Relaxed structures: NaO8

In NaO8, every Na atom was replaced by Li or K. Each began in the structure of NaO8, and the atoms and the lattice relaxed within its symmetry.

NaO8 (F222), relaxed in HSE06 (our DFT code) (doubtful: it relaxed to a cell whose proportions differ from the given one's by over 8%):
{"group": "F222", "cell": {"a": 6.742, "b": 7.738, "c": 8.955}, "sites": [["Na", "4b", 0, 0, 0.5], ["O", "16k", 0.0052, 0.2457, 0.8174], ["O", "16k", 0.2451, 0.068, 0.8176]]}

LiO8 (F222), relaxed in optPBE-vdW (VASP):
{"group": "F222", "cell": {"a": 6.122, "b": 7.823, "c": 7.936}, "sites": [["Li", "4b", 0, 0, 0.5], ["O", "16k", 0.0195, 0.2473, 0.1712], ["O", "16k", 0.245, 0.0482, 0.8297]]}

LiO8 (F222), relaxed in rVV10 (VASP):
{"group": "F222", "cell": {"a": 6.116, "b": 7.622, "c": 7.822}, "sites": [["Li", "4b", 0, 0, 0.5], ["O", "16k", 0.0237, 0.2469, 0.1701], ["O", "16k", 0.2446, 0.0459, 0.8308]]}

LiO8 (F222), relaxed in LDA (GPAW):
{"group": "F222", "cell": {"a": 5.934, "b": 7.301, "c": 7.736}, "sites": [["Li", "4b", 0, 0, 0.5], ["O", "16k", 0.0224, 0.2468, 0.1715], ["O", "16k", 0.2447, 0.0467, 0.8292]]}

LiO8 (F222), relaxed in r2SCAN (our DFT code):
{"group": "F222", "cell": {"a": 6.033, "b": 7.631, "c": 7.887}, "sites": [["Li", "4b", 0, 0, 0.5], ["O", "16k", 0.0194, 0.2475, 0.1728], ["O", "16k", 0.2456, 0.0493, 0.8281]]}

LiO8 (F222), relaxed in MS0 (VASP):
{"group": "F222", "cell": {"a": 6.075, "b": 7.69, "c": 7.86}, "sites": [["Li", "4b", 0, 0, 0.5], ["O", "16k", 0.0164, 0.2469, 0.1703], ["O", "16k", 0.2446, 0.0506, 0.8307]]}

LiO8 (F222), relaxed in HSE06 (our DFT code):
{"group": "F222", "cell": {"a": 6.345, "b": 7.535, "c": 7.972}, "sites": [["Li", "4b", 0, 0, 0.5], ["O", "16k", 0.0075, 0.2476, 0.1745], ["O", "16k", 0.2469, 0.0605, 0.8262]]}

LiO8 (F222), relaxed in HSEsol (our DFT code):
{"group": "F222", "cell": {"a": 6.155, "b": 7.372, "c": 7.88}, "sites": [["Li", "4b", 0, 0, 0.5], ["O", "16k", 0.0118, 0.2472, 0.174], ["O", "16k", 0.2462, 0.0581, 0.8268]]}

LiO8 (F222), relaxed in vdW-DF-cx (SIESTA):
{"group": "F222", "cell": {"a": 6.09, "b": 7.464, "c": 7.884}, "sites": [["Li", "4b", 0, 0, 0.5], ["O", "16k", 0.0249, 0.2455, 0.1711], ["O", "16k", 0.2424, 0.0487, 0.8296]]}

KO8 (F222), relaxed in LDA (GPAW):
{"group": "F222", "cell": {"a": 6.782, "b": 6.787, "c": 10.529}, "sites": [["K", "4b", 0, 0, 0.5], ["O", "16k", 0.0215, 0.2472, 0.8079], ["O", "16k", 0.2472, 0.0219, 0.8079]]}
